Relaxed structures from a DFT study of interstitial H near the interface of amorphous SiO2 on amorphous InGaZnO4 (model 2)

They can include metastable forms and reference structures, such as a clean host or a free molecule. Learned potentials proposed many of the starting structures, and made any amorphous part.

A periodic cell (Ga20HIn20O150Si35Zn20, charge -1), relaxed in r2SCAN:
246
Lattice="11 0 0 0 11 0 0 0 26.7144" pbc="T T T"
In 0.003 9.155 0.042
O 3.535 9.081 0.117
O 7.001 1.44 0.217
Zn 9.084 1.307 0.284
O 7.231 3.927 0.537
Zn 10.892 3.674 0.706
O 6.67 6.883 0.696
H 0.513 5.22 0.818
O 6.836 9.465 0.901
O 9.765 10.652 1.004
Zn 5.957 0.151 1.083
Ga 2.572 10.509 1.105
Zn 2.658 7.59 1.22
O 9.835 7.916 1.306
O 3.937 6.298 1.703
Zn 10.866 6.368 1.746
O 4.249 0.045 1.815
O 9.632 2.532 1.833
O 1.477 9.16 1.807
Zn 2.684 2.41 1.991
O 8.975 5.432 2.07
O 1.694 0.82 2.195
O 1.328 3.799 2.338
In 8.55 9.247 2.257
Zn 10.598 0.796 2.463
In 7.954 3.533 2.63
In 5.731 6.638 2.586
O 3.943 3.455 2.891
O 1.371 6.768 2.977
In 2.832 5.215 3.167
O 6.693 2.055 3.39
O 7.441 7.715 3.416
Ga 4.532 10.258 3.503
O 8.944 10.829 3.547
Ga 1.552 8.511 3.63
O 6.803 5.134 3.693
O 3.478 8.766 3.739
Ga 8.571 6.131 3.8
O 6.341 10.245 3.757
In 0.121 3.557 3.937
Zn 4.926 2.413 4.132
Zn 1.901 0.723 4.288
O 0.17 1.56 4.309
Ga 7.402 0.683 4.409
O 9.23 4.132 4.442
O 4.433 6.26 4.425
O 3.846 0.659 4.503
O 0.881 9.956 4.622
O 9.868 6.95 4.752
Zn 6.88 8.703 5.095
Zn 10.065 0.053 5.182
O 1.565 4.648 5.19
Ga 5.749 5.178 5.332
Ga 3.7 7.716 5.45
O 1.78 7.757 5.582
O 8.63 1.353 5.672
O 4.598 3.662 5.695
O 5.015 9.034 5.956
O 8.269 9.617 6.119
O 6.14 1.013 6.248
Ga 2.788 3.63 6.209
In 0.226 6.323 6.154
O 6.635 6.766 6.156
O 2.402 1.802 6.36
In 9.022 3.26 6.431
O 7.06 4.253 6.416
In 4.281 0.101 6.527
Ga 1.087 9.442 6.468
O 10.99 10.944 6.948
O 3.957 6.692 7.051
Zn 7.815 0.408 7.289
Zn 6.113 2.741 7.263
O 9.548 5.277 7.252
Ga 7.741 5.821 7.326
O 2.679 9.893 7.276
Ga 0.89 1.458 7.428
O 10.882 2.99 7.435
Zn 5.549 7.774 7.485
O 10.861 8.326 7.491
Ga 9.044 8.85 7.561
O 2.798 4.113 7.973
O 8.017 2.281 8.147
O 1.061 6.098 8.22
Ga 2.961 5.961 8.38
O 8.202 7.428 8.378
O 4.411 0.619 8.615
Zn 10.984 4.497 8.668
O 8.361 10.137 8.787
Zn 3.319 2.472 8.889
O 5.395 3.072 9.026
O 1.643 1.399 9.119
O 7.17 5.269 9.077
O 5.405 8.739 9.066
Ga 0.643 7.808 9.242
In 3.529 9.714 9.18
O 2.559 7.76 9.579
Ga 8.585 2.705 9.816
O 4.152 5.763 9.834
Ga 8.706 6.17 9.814
Ga 5.64 4.661 9.923
Zn 9.83 10.575 10.003
O 0.476 9.558 10.068
O 9.932 1.504 10.202
O 9.469 4.378 10.184
O 10.326 7.044 10.27
In 7.054 8.956 10.262
In 5.288 1.347 10.428
Ga 0.668 1.985 10.532
O 3.674 2.608 10.871
O 1.029 3.797 10.859
O 7.343 2.157 11.113
Ga 3.673 7.085 11.141
O 3.48 10.577 11.076
O 7.869 7.128 11.18
O 6.098 10.617 11.313
O 8.735 9.738 11.523
Ga 2.733 3.902 11.66
O 5.883 4.737 11.764
In 1.558 10.105 11.753
Zn 10.565 4.685 11.908
O 5.277 7.853 11.885
O 0.89 1.087 12.111
O 2.956 5.678 12.242
In 9.651 7.942 12.244
O 2.689 8.258 12.311
In 7.653 0.401 12.418
Zn 6.905 3.387 12.676
In 6.672 6.419 12.762
In 4.401 9.64 12.751
O 10.753 6.292 12.887
Zn 1.444 7.036 13.179
O 0.285 9.057 13.319
O 2.598 3.405 13.438
O 6.187 1.817 13.485
O 8.065 4.739 13.531
O 10.329 3.46 13.607
O 8.144 7.587 13.832
O 2.429 10.49 13.815
O 8.989 0.73 13.854
In 0.942 2.101 13.883
O 5.593 10.452 14.208
In 3.463 5.077 14.253
O 5.276 6.211 14.421
Si 1.128 9.848 14.496
Si 9.162 4.096 14.566
Si 5.609 0.973 14.752
O 0.16 0.058 15.023
O 2.164 6.487 15.093
O 4.15 1.522 15.217
Si 9.52 10.986 15.15
O 8.937 9.508 15.345
O 8.28 3.029 15.42
Si 8.155 8.109 15.358
O 4.02 8.223 15.639
O 1.624 2.46 15.733
O 9.843 5.006 15.748
Si 5.292 7.221 15.721
O 6.597 8.128 15.828
O 1.43 8.904 15.768
O 6.588 1.144 16.051
Si 3.155 2.397 16.118
O 3.874 3.966 16.141
Si 2.511 7.752 16.063
O 9.183 0.796 16.5
Si 7.974 1.861 16.485
O 8.885 7.245 16.495
O 5.081 6.202 16.966
Si 9.381 5.831 17.067
Si 4.625 4.724 17.422
O 2.528 7.491 17.644
O 3.161 1.917 17.651
O 5.885 3.869 17.878
O 8.187 5.082 17.866
O 7.967 2.433 17.994
O 10.532 6.137 18.162
O 0.732 0.73 18.38
Si 7.382 3.838 18.504
O 3.576 4.809 18.62
Si 1.998 1.729 18.753
O 1.366 3.143 19.216
Si 2.552 7.879 19.214
O 9.846 9.729 19.247
Si 10.833 0.011 19.541
O 2.978 9.411 19.481
Si 10.827 6.505 19.721
O 1.103 7.489 19.79
O 2.87 1.045 19.938
O 3.617 6.992 20.025
O 7.385 3.877 20.11
Si 3.751 5.395 20.13
O 9.903 1.101 20.319
O 9.661 7.389 20.438
O 0.095 5.092 20.488
Si 2.534 10.581 20.525
Si 1.222 3.926 20.63
Si 9.264 8.955 20.604
O 0.937 10.474 20.612
O 5.213 5.146 20.676
O 2.614 4.676 21.01
O 7.671 9.025 20.957
Si 6.505 4.474 21.34
O 0.965 2.773 21.73
Si 9.369 0.569 21.767
O 9.796 9.957 21.822
O 7.747 0.523 21.851
O 3.155 10.492 21.982
O 7.317 5.612 22.109
Si 7.208 10.005 22.203
O 5.979 3.289 22.293
O 5.614 9.895 22.27
O 10.004 1.496 22.917
Si 4.386 10.646 22.997
Si 0.429 2.244 23.16
O 9.583 5.047 23.231
O 4.859 1.153 23.306
O 8.824 7.456 23.336
Si 8.226 5.938 23.412
Si 5.344 2.655 23.62
O 7.787 9.74 23.701
O 1.336 1.228 24.046
O 0.426 3.522 24.116
O 4.009 3.429 24.167
O 0.876 6.026 24.279
Si 10.684 4.913 24.395
Si 8.847 8.698 24.378
O 3.906 9.965 24.367
O 3.205 7.397 24.736
O 6.477 2.742 24.782
O 7.446 5.65 24.765
O 10.261 9.264 24.828
Si 2.037 6.423 25.338
Si 4.003 8.687 25.344
O 5.585 8.348 25.434
Si 1.226 1.344 25.684
Si 3.478 3.572 25.696
O 9.986 4.833 25.85
O 8.155 8.149 25.77
O 2.769 5.021 25.858
O 2.429 2.397 26.192
O 10.847 1.97 26.255
O 1.528 10.868 26.288
Si 6.359 2.869 26.402
O 1.326 7.278 26.515
Si 6.736 8.25 26.538
O 4.766 3.21 26.657
In 8.269 5.694 26.68

A periodic cell (Ga20HIn20O150Si35Zn20, charge -1), relaxed in r2SCAN:
246
Lattice="11 0 0 0 11 0 0 0 26.7144" pbc="T T T"
In 8.475 5.749 0.003
O 3.519 9.071 0.124
Zn 9.02 1.182 0.167
O 6.951 1.46 0.164
In 10.784 8.876 0.167
O 7.258 3.964 0.54
Zn 10.795 3.434 0.612
O 6.804 6.9 0.771
Zn 5.827 0.179 0.918
O 6.558 9.417 1.042
O 9.608 10.567 0.971
Ga 2.509 10.521 1.05
Zn 2.67 7.589 1.236
Zn 2.364 2.538 1.71
O 3.96 6.264 1.687
O 4.173 0.095 1.782
O 9.546 2.413 1.774
O 1.475 9.173 1.793
O 9.919 8.152 1.941
O 1.033 4.061 2.022
O 1.56 0.859 2.11
O 9.076 5.369 2.157
Zn 10.504 0.714 2.41
In 8.327 9.35 2.374
Zn 10.677 6.516 2.463
In 7.921 3.472 2.591
In 5.73 6.669 2.574
O 3.54 3.34 2.936
O 1.476 6.819 2.992
In 2.842 5.253 3.181
O 6.603 2.07 3.402
Ga 4.543 10.282 3.433
O 7.389 7.671 3.529
Ga 1.572 8.602 3.603
O 8.9 10.945 3.576
O 6.745 5.086 3.666
O 3.499 8.789 3.728
In 0.051 3.614 3.794
O 6.346 10.242 3.784
Ga 8.452 6.04 3.863
Zn 4.806 2.425 4.012
Zn 1.901 0.791 4.163
O 0.194 1.655 4.285
O 9.146 4.036 4.435
O 4.421 6.275 4.423
O 3.826 0.652 4.463
Ga 7.335 0.739 4.473
O 10.008 6.707 4.564
O 0.893 10.021 4.612
O 1.536 4.63 5.106
Zn 10.091 0.158 5.153
Zn 6.82 8.713 5.159
Ga 5.719 5.164 5.337
Ga 3.684 7.738 5.442
O 4.557 3.663 5.601
O 1.76 7.794 5.571
O 8.617 1.357 5.72
O 4.986 9.039 5.993
O 8.256 9.582 6.135
O 6.141 0.987 6.243
Ga 2.764 3.624 6.153
In 0.253 6.317 6.16
O 6.618 6.739 6.176
O 2.43 1.798 6.382
In 9.039 3.261 6.44
O 7.033 4.239 6.424
In 4.237 0.132 6.497
Ga 1.071 9.476 6.453
O 10.975 10.973 6.937
O 3.937 6.696 7.034
O 9.539 5.295 7.219
Zn 7.833 0.392 7.308
Zn 6.142 2.705 7.267
O 2.655 9.916 7.279
Ga 0.902 1.468 7.43
Ga 7.716 5.796 7.352
O 10.896 3.005 7.451
Zn 5.524 7.761 7.5
O 10.853 8.331 7.475
Ga 9.034 8.841 7.582
O 2.8 4.123 7.92
O 8.028 2.283 8.16
O 1.06 6.101 8.213
Ga 2.963 5.956 8.37
O 8.193 7.414 8.393
O 4.423 0.62 8.595
Zn 10.993 4.502 8.684
O 8.364 10.133 8.805
Zn 3.325 2.49 8.86
O 5.392 3.071 9.008
O 1.655 1.411 9.122
O 7.184 5.245 9.103
O 5.4 8.721 9.086
Ga 0.653 7.825 9.234
In 3.536 9.724 9.163
O 2.566 7.762 9.566
Ga 8.597 2.714 9.825
O 4.158 5.76 9.822
Ga 8.72 6.174 9.824
Ga 5.64 4.646 9.931
Zn 9.837 10.582 10.014
O 0.491 9.574 10.061
O 9.943 1.513 10.22
O 9.49 4.387 10.186
O 10.338 7.061 10.262
In 7.05 8.949 10.282
In 5.279 1.342 10.418
Ga 0.683 1.997 10.537
O 3.686 2.634 10.852
O 1.044 3.813 10.853
O 7.345 2.168 11.107
Ga 3.696 7.098 11.126
O 3.502 10.595 11.063
O 7.89 7.128 11.192
O 6.112 10.627 11.312
O 8.744 9.74 11.53
Ga 2.748 3.921 11.656
In 1.58 10.122 11.745
O 5.887 4.743 11.772
Zn 10.586 4.691 11.918
O 5.304 7.862 11.877
O 0.919 1.104 12.117
O 2.98 5.696 12.237
In 9.673 7.952 12.249
O 2.716 8.276 12.294
In 7.671 0.413 12.414
Zn 6.924 3.395 12.672
In 4.424 9.654 12.744
In 6.695 6.422 12.769
O 10.785 6.305 12.88
Zn 1.475 7.051 13.173
O 0.315 9.07 13.314
O 2.618 3.425 13.434
O 6.231 1.821 13.487
O 8.089 4.739 13.531
O 10.353 3.464 13.612
O 8.177 7.586 13.839
O 2.459 10.5 13.808
O 9.01 0.731 13.853
In 0.974 2.113 13.895
In 3.493 5.092 14.25
O 5.628 10.458 14.2
O 5.302 6.232 14.418
Si 1.158 9.86 14.491
Si 9.186 4.101 14.572
Si 5.648 0.978 14.749
O 0.191 0.074 15.015
O 2.196 6.505 15.088
Si 9.548 10.993 15.149
O 4.186 1.538 15.184
O 8.984 9.507 15.348
O 8.308 3.038 15.435
Si 8.189 8.116 15.364
O 4.05 8.242 15.635
O 1.677 2.48 15.738
O 9.872 5.019 15.742
Si 5.324 7.244 15.718
O 6.627 8.153 15.823
O 1.459 8.918 15.764
O 6.616 1.15 16.056
Si 3.212 2.412 16.107
O 3.934 3.98 16.131
Si 2.543 7.768 16.062
O 9.211 0.801 16.5
Si 8.002 1.867 16.498
O 8.9 7.245 16.507
O 5.126 6.222 16.962
Si 9.426 5.838 17.071
Si 4.682 4.74 17.417
O 3.251 1.913 17.63
O 2.567 7.507 17.641
O 5.946 3.896 17.879
O 8.261 5.077 17.897
O 7.997 2.432 18.009
O 10.597 6.156 18.141
O 0.832 0.713 18.338
Si 7.433 3.845 18.529
O 3.635 4.82 18.614
Si 2.082 1.726 18.726
O 1.443 3.147 19.159
Si 2.605 7.888 19.215
O 9.946 9.708 19.19
Si 10.917 0.002 19.493
O 3.038 9.417 19.484
Si 10.886 6.502 19.707
O 1.161 7.484 19.797
O 2.95 1.052 19.922
O 3.675 7 20.016
O 7.427 3.89 20.137
Si 3.808 5.404 20.126
O 9.968 1.102 20.23
O 9.716 7.384 20.422
O 0.146 5.076 20.457
Si 9.328 8.957 20.545
Si 2.603 10.595 20.523
Si 1.284 3.914 20.581
O 1.005 10.498 20.596
O 5.267 5.17 20.684
O 7.73 9.033 20.876
O 2.663 4.676 20.989
Si 6.53 4.462 21.372
O 1.035 2.725 21.642
O 7.792 0.548 21.711
Si 9.415 0.582 21.676
O 9.85 9.973 21.749
O 3.215 10.511 21.986
Si 7.267 10.034 22.108
O 7.321 5.557 22.217
O 5.674 9.897 22.202
O 5.943 3.249 22.259
O 10.051 1.498 22.834
Si 4.46 10.609 22.994
Si 0.493 2.213 23.074
O 4.945 1.099 23.372
O 9.551 5.035 23.39
Si 8.197 5.934 23.538
O 8.729 7.471 23.453
Si 5.355 2.636 23.616
O 7.881 9.842 23.594
O 1.397 1.197 23.962
O 0.516 3.504 24.004
O 3.985 3.361 24.154
O 0.839 6.004 24.34
O 4.001 9.882 24.344
Si 8.813 8.778 24.416
Si 10.729 4.822 24.453
O 6.49 2.829 24.763
O 3.08 7.397 24.77
O 7.436 5.654 24.898
O 10.267 9.232 24.892
Si 1.984 6.377 25.413
Si 3.963 8.629 25.36
O 5.495 8.14 25.506
Si 1.219 1.25 25.594
Si 3.466 3.541 25.679
O 8.004 8.566 25.816
O 10.173 4.572 25.948
O 2.763 4.978 25.864
O 10.791 1.799 26.113
O 2.37 2.389 26.194
O 1.588 10.82 26.199
Si 6.371 2.934 26.383
H 9.726 6.998 26.477
O 4.758 3.209 26.648
Si 6.655 8.249 26.602
O 1.284 7.095 26.674

A periodic cell (Ga20HIn20O150Si35Zn20, charge -1), relaxed in r2SCAN:
246
Lattice="11 0 0 0 11 0 0 0 26.7144" pbc="T T T"
Zn 9.119 1.149 0.147
O 7.032 1.336 0.106
In 8.353 5.633 0.059
In 0.023 9.002 0.084
O 3.567 9.03 0.154
H 1.634 3.483 0.538
O 7.214 3.842 0.496
Zn 10.949 3.479 0.661
O 6.69 6.827 0.718
Zn 5.915 0.081 0.923
O 6.812 9.397 0.937
O 9.764 10.529 0.989
Ga 2.563 10.572 1.033
Zn 2.672 7.574 1.266
O 9.838 7.793 1.385
O 9.592 2.421 1.691
Zn 2.252 2.655 1.725
O 3.931 6.194 1.72
O 4.248 0.078 1.752
O 1.475 9.244 1.766
O 1.651 0.885 2.13
O 8.89 5.328 2.086
Zn 10.793 6.417 2.339
In 8.552 9.213 2.273
Zn 10.582 0.776 2.4
O 0.708 4.621 2.375
In 7.937 3.426 2.553
In 5.704 6.647 2.586
O 1.541 7.018 3.024
O 3.257 3.31 3.182
In 2.733 5.323 3.248
O 6.581 2.067 3.369
Ga 4.559 10.346 3.445
O 7.439 7.673 3.46
O 8.937 10.858 3.528
Ga 1.635 8.742 3.611
O 6.691 5.093 3.691
O 3.534 8.857 3.743
Ga 8.449 6.006 3.82
O 6.348 10.242 3.782
Zn 4.79 2.488 4.007
In 0.041 3.708 4.045
Zn 1.943 0.938 4.214
O 0.169 1.701 4.224
Ga 7.36 0.71 4.397
O 9.051 4.066 4.435
O 4.393 6.32 4.448
O 10.039 6.699 4.442
O 3.864 0.704 4.485
O 0.918 10.116 4.622
Zn 10.097 0.184 5.123
Zn 6.842 8.72 5.109
O 1.528 4.756 5.25
Ga 5.702 5.215 5.354
Ga 3.683 7.782 5.467
O 8.602 1.374 5.649
O 4.569 3.693 5.641
O 1.772 7.886 5.621
O 4.996 9.071 6.008
In 0.232 6.432 6.138
O 8.249 9.609 6.123
Ga 2.776 3.68 6.183
O 6.625 6.801 6.159
O 6.138 1.03 6.263
O 2.358 1.862 6.31
In 8.944 3.286 6.438
In 4.269 0.139 6.509
O 6.998 4.298 6.468
Ga 1.076 9.546 6.469
O 10.952 0.023 6.931
O 3.948 6.723 7.056
O 9.524 5.363 7.164
Zn 7.805 0.419 7.272
Zn 6.077 2.748 7.264
O 2.653 9.993 7.301
Ga 0.87 1.53 7.411
O 10.839 3.051 7.387
Ga 7.708 5.86 7.352
Zn 5.532 7.806 7.507
O 10.838 8.381 7.468
Ga 9.022 8.893 7.584
O 2.794 4.152 7.956
O 8.004 2.302 8.149
O 1.045 6.152 8.214
Ga 2.947 5.995 8.383
O 8.184 7.465 8.398
O 4.411 0.669 8.61
Zn 10.939 4.566 8.599
O 8.352 10.184 8.799
Zn 3.317 2.525 8.892
O 5.387 3.115 9.029
O 1.628 1.478 9.095
O 7.172 5.301 9.106
O 5.396 8.766 9.094
Ga 0.643 7.859 9.236
In 3.53 9.763 9.18
O 2.556 7.801 9.573
Ga 8.587 2.748 9.809
O 4.139 5.796 9.84
Ga 8.704 6.221 9.833
Ga 5.631 4.697 9.936
Zn 9.832 10.625 10.006
O 9.49 4.428 10.145
O 0.485 9.614 10.051
O 9.937 1.555 10.202
O 10.32 7.108 10.268
In 7.049 8.999 10.282
In 5.286 1.385 10.428
Ga 0.674 2.037 10.534
O 3.674 2.646 10.874
O 1.047 3.837 10.885
O 7.346 2.208 11.107
Ga 3.675 7.128 11.145
O 3.486 10.62 11.079
O 7.868 7.173 11.197
O 6.105 10.665 11.325
O 8.743 9.784 11.527
Ga 2.75 3.946 11.675
O 5.87 4.778 11.776
In 1.562 10.139 11.752
Zn 10.588 4.737 11.889
O 5.278 7.894 11.901
O 0.902 1.122 12.105
O 2.967 5.721 12.259
In 9.654 7.989 12.255
O 2.689 8.3 12.304
In 7.67 0.454 12.417
Zn 6.91 3.43 12.674
In 6.671 6.458 12.774
In 4.405 9.687 12.762
O 10.76 6.338 12.878
Zn 1.454 7.072 13.186
O 0.3 9.09 13.329
O 6.208 1.853 13.485
O 2.623 3.439 13.45
O 8.084 4.787 13.501
O 10.349 3.508 13.585
O 9.034 0.796 13.827
O 8.143 7.633 13.836
O 2.448 10.521 13.816
In 0.954 2.144 13.875
O 5.611 10.491 14.219
In 3.476 5.111 14.27
O 5.295 6.234 14.445
Si 9.183 4.149 14.539
Si 1.149 9.88 14.503
Si 5.631 1.015 14.756
O 0.179 0.089 15.023
Si 9.537 0.044 15.131
O 2.176 6.529 15.095
O 4.172 1.567 15.211
O 8.904 9.586 15.318
O 8.297 3.085 15.392
Si 8.17 8.164 15.359
O 1.633 2.481 15.73
O 9.867 5.065 15.712
Si 5.307 7.244 15.746
O 4.042 8.254 15.654
O 1.456 8.943 15.78
O 6.623 8.134 15.868
O 6.615 1.2 16.051
Si 3.162 2.418 16.121
Si 2.531 7.784 16.076
O 3.863 3.995 16.165
O 9.212 0.86 16.479
Si 8.004 1.924 16.47
O 8.971 7.331 16.47
Si 9.418 5.896 17.03
O 5.068 6.23 16.99
Si 4.638 4.742 17.437
O 3.174 1.9 17.64
O 2.547 7.5 17.653
O 5.922 3.897 17.838
O 8.189 5.172 17.797
O 8.026 2.514 17.97
O 10.565 6.157 18.139
O 0.752 0.714 18.385
Si 7.42 3.918 18.458
O 3.636 4.783 18.673
Si 2.018 1.717 18.75
O 1.394 3.14 19.193
Si 2.584 7.865 19.231
O 9.889 9.691 19.239
O 2.987 9.402 19.502
Si 10.848 10.995 19.543
Si 10.852 6.496 19.707
O 1.14 7.459 19.808
O 2.892 1.04 19.939
O 3.657 6.976 20.035
O 7.434 4 20.058
Si 3.776 5.379 20.184
O 9.861 1.071 20.269
O 9.692 7.368 20.44
O 0.082 5.072 20.456
Si 2.552 10.581 20.541
Si 1.215 3.916 20.608
Si 9.288 8.931 20.595
O 0.952 10.496 20.634
O 5.21 5.12 20.805
O 2.595 4.674 21.02
O 7.696 8.947 20.954
Si 6.553 4.431 21.35
Si 9.299 0.563 21.717
O 0.901 2.762 21.684
O 7.683 0.442 21.806
O 9.79 9.966 21.8
O 3.21 10.48 21.98
O 6.117 3.112 22.164
O 7.353 5.494 22.23
Si 7.222 9.912 22.207
O 5.634 9.736 22.314
O 9.856 1.574 22.835
Si 4.431 10.553 23.016
Si 0.342 2.192 23.088
O 4.983 1.033 23.33
O 9.621 4.952 23.407
O 8.84 7.379 23.372
Si 5.478 2.555 23.526
Si 8.274 5.859 23.511
O 7.855 9.69 23.694
O 1.173 1.012 23.821
O 4.167 3.399 23.998
O 0.472 3.411 24.124
O 0.942 5.938 24.31
Si 8.883 8.634 24.401
O 3.904 9.883 24.374
Si 10.785 4.812 24.504
O 6.6 2.711 24.695
O 3.227 7.319 24.806
O 7.53 5.607 24.891
O 10.319 9.142 24.855
Si 2.108 6.281 25.391
O 5.608 8.3 25.445
Si 4.019 8.623 25.378
Si 1.225 1.142 25.462
Si 3.532 3.388 25.498
O 2.556 2.1 25.713
O 2.858 4.846 25.739
O 8.18 8.14 25.806
O 10.22 4.788 26.044
O 10.853 1.745 26.085
O 1.555 10.717 26.171
Si 6.4 2.779 26.311
O 4.783 3.026 26.529
O 1.37 7.022 26.628
Si 6.752 8.186 26.557

A periodic cell (Ga20HIn20O150Si35Zn20, charge -1), relaxed in r2SCAN:
246
Lattice="11 0 0 0 11 0 0 0 26.7144" pbc="T T T"
H 9.826 6.77 0.051
O 1.304 6.949 0.104
O 3.555 9.103 0.135
Zn 8.958 1.238 0.192
O 6.937 1.42 0.192
In 10.867 9.142 0.229
Zn 10.78 3.385 0.592
O 7.222 3.936 0.57
O 6.758 6.845 0.746
Zn 5.868 0.136 1.035
O 6.655 9.402 0.996
O 9.583 10.646 1.006
Ga 2.545 10.554 1.08
Zn 2.74 7.654 1.279
O 3.963 6.287 1.71
Zn 10.828 6.457 1.656
O 4.185 0.086 1.827
O 9.502 2.447 1.775
Zn 2.355 2.564 1.751
O 1.514 9.181 1.782
O 1.008 4.071 1.954
O 10.045 8.216 1.971
O 1.557 0.874 2.09
O 9.127 5.394 2.18
In 8.381 9.344 2.39
Zn 10.458 0.793 2.467
In 5.75 6.665 2.592
In 7.941 3.541 2.677
O 3.504 3.394 2.973
O 1.302 6.753 2.982
In 2.816 5.324 3.215
O 6.594 2.117 3.413
O 7.4 7.724 3.482
Ga 4.496 10.248 3.495
Ga 1.408 8.527 3.591
O 8.87 10.966 3.59
O 6.807 5.15 3.685
O 3.405 8.77 3.708
O 6.316 10.275 3.749
In 0.098 3.674 3.784
Ga 8.597 6.17 3.827
Zn 4.785 2.447 4.016
Zn 1.868 0.763 4.153
O 0.187 1.688 4.247
O 4.425 6.297 4.424
O 3.789 0.665 4.465
Ga 7.299 0.764 4.484
O 9.235 4.128 4.478
O 0.829 10.015 4.582
O 9.735 6.981 4.957
O 1.546 4.661 5.112
Zn 6.828 8.726 5.143
Zn 10.061 0.189 5.164
Ga 5.748 5.194 5.327
Ga 3.64 7.768 5.421
O 1.708 7.795 5.548
O 4.573 3.693 5.608
O 8.602 1.414 5.704
O 4.959 9.077 5.929
O 8.21 9.651 6.146
O 6.123 1.018 6.227
Ga 2.777 3.653 6.157
In 0.197 6.344 6.21
O 6.587 6.777 6.187
O 2.439 1.827 6.392
O 7.053 4.271 6.413
Ga 1.048 9.486 6.435
In 4.217 0.167 6.502
In 9.056 3.297 6.462
O 10.979 0.004 6.915
O 3.887 6.758 7.025
Zn 7.824 0.424 7.306
Zn 6.141 2.746 7.253
O 9.529 5.282 7.341
Ga 7.72 5.84 7.338
O 2.64 9.923 7.258
Ga 0.911 1.486 7.434
O 10.912 3.021 7.469
Zn 5.489 7.804 7.473
O 10.849 8.374 7.506
Ga 9.022 8.859 7.552
O 2.806 4.151 7.921
O 8.019 2.297 8.16
O 1.05 6.119 8.229
Ga 2.951 5.987 8.368
O 8.182 7.45 8.392
O 4.408 0.632 8.592
Zn 0.003 4.505 8.73
O 8.365 10.15 8.798
Zn 3.321 2.514 8.859
O 5.387 3.083 9
O 1.659 1.413 9.126
O 7.165 5.276 9.088
O 5.386 8.755 9.063
Ga 0.64 7.844 9.246
In 3.512 9.74 9.157
O 2.556 7.783 9.574
Ga 8.586 2.717 9.829
O 4.153 5.78 9.812
Ga 8.714 6.172 9.808
Ga 5.633 4.663 9.919
Zn 9.829 10.584 10.014
O 0.484 9.585 10.081
O 9.934 1.516 10.218
O 9.46 4.386 10.223
In 7.055 8.948 10.246
O 10.33 7.059 10.265
In 5.274 1.348 10.41
Ga 0.674 1.995 10.532
O 3.683 2.646 10.85
O 1.027 3.819 10.836
O 7.332 2.16 11.105
Ga 3.686 7.105 11.123
O 3.491 10.605 11.061
O 7.883 7.129 11.182
O 6.103 10.622 11.298
O 8.737 9.736 11.526
Ga 2.731 3.925 11.648
O 5.879 4.744 11.763
In 1.576 10.126 11.76
Zn 10.562 4.686 11.928
O 5.297 7.859 11.866
O 0.908 1.109 12.115
O 2.968 5.699 12.228
In 9.663 7.946 12.242
O 2.714 8.281 12.302
In 7.662 0.403 12.406
Zn 6.909 3.392 12.665
In 4.431 9.655 12.721
In 6.687 6.422 12.757
O 10.776 6.302 12.884
Zn 1.463 7.058 13.169
O 0.311 9.059 13.326
O 2.597 3.43 13.427
O 6.226 1.814 13.484
O 8.07 4.728 13.543
O 10.336 3.452 13.613
O 8.169 7.571 13.839
O 2.446 10.506 13.815
O 8.991 0.704 13.859
In 0.961 2.107 13.894
In 3.482 5.093 14.238
O 5.615 10.45 14.195
O 5.292 6.229 14.415
Si 1.152 9.856 14.5
Si 9.169 4.084 14.575
Si 5.636 0.97 14.741
O 0.179 0.066 15.023
O 2.188 6.503 15.083
O 4.174 1.537 15.168
Si 9.537 10.969 15.151
O 8.299 3.015 15.439
Si 8.185 8.092 15.366
O 8.992 9.477 15.357
O 1.662 2.478 15.736
Si 5.319 7.233 15.719
O 4.046 8.233 15.653
O 9.862 4.993 15.752
O 6.623 8.141 15.826
O 1.46 8.918 15.777
O 6.595 1.135 16.056
Si 3.2 2.405 16.095
O 3.92 3.973 16.129
Si 2.537 7.758 16.064
O 9.191 0.771 16.504
Si 7.987 1.84 16.495
O 8.885 7.216 16.514
O 5.126 6.206 16.962
Si 9.417 5.812 17.079
Si 4.679 4.724 17.41
O 3.237 1.89 17.614
O 2.555 7.474 17.642
O 5.942 3.874 17.867
O 8.26 5.049 17.916
O 7.987 2.401 18.009
O 10.589 6.133 18.15
O 0.817 0.688 18.353
Si 7.424 3.813 18.526
O 3.644 4.793 18.621
Si 2.076 1.699 18.715
O 1.442 3.12 19.159
Si 2.604 7.854 19.213
O 9.954 9.671 19.228
O 3.031 9.386 19.475
Si 10.916 10.975 19.517
Si 10.889 6.466 19.715
O 1.167 7.446 19.808
O 2.957 1.027 19.901
O 3.68 6.973 20.017
O 7.407 3.838 20.134
Si 3.812 5.377 20.132
O 9.954 1.061 20.26
O 0.148 5.038 20.463
O 9.729 7.345 20.451
Si 2.616 10.574 20.51
Si 1.289 3.88 20.583
Si 9.347 8.918 20.585
O 1.018 10.487 20.616
O 5.263 5.139 20.715
O 7.753 8.983 20.936
O 2.664 4.647 20.993
Si 6.536 4.425 21.376
O 1.049 2.684 21.645
Si 9.423 0.542 21.714
O 7.802 0.489 21.795
O 9.873 9.937 21.789
O 3.265 10.499 21.956
O 7.363 5.526 22.185
Si 7.295 9.967 22.181
O 5.964 3.223 22.291
O 5.704 9.817 22.282
O 10.061 1.479 22.855
Si 4.472 10.563 23.007
Si 0.515 2.173 23.079
O 9.604 4.966 23.343
O 4.981 1.044 23.397
O 8.839 7.407 23.439
Si 8.259 5.883 23.495
Si 5.374 2.588 23.638
O 7.92 9.752 23.665
O 1.389 1.127 23.97
O 0.582 3.466 24.012
O 3.989 3.292 24.167
O 3.931 9.827 24.324
O 0.834 5.966 24.435
Si 8.881 8.685 24.444
Si 10.744 4.759 24.451
O 6.49 2.799 24.8
O 7.479 5.612 24.846
O 3.082 7.338 24.901
O 10.32 9.163 24.945
Si 3.978 8.612 25.382
Si 1.994 6.29 25.512
O 5.534 8.184 25.483
Si 1.19 1.196 25.599
Si 3.459 3.446 25.69
O 8.094 8.352 25.833
O 10.108 4.475 25.905
O 2.763 4.879 25.898
O 10.765 1.757 26.1
O 2.368 2.29 26.187
O 1.512 10.755 26.241
Si 6.351 2.886 26.422
Si 6.693 8.209 26.592
O 4.736 3.127 26.677
In 8.407 5.664 26.702
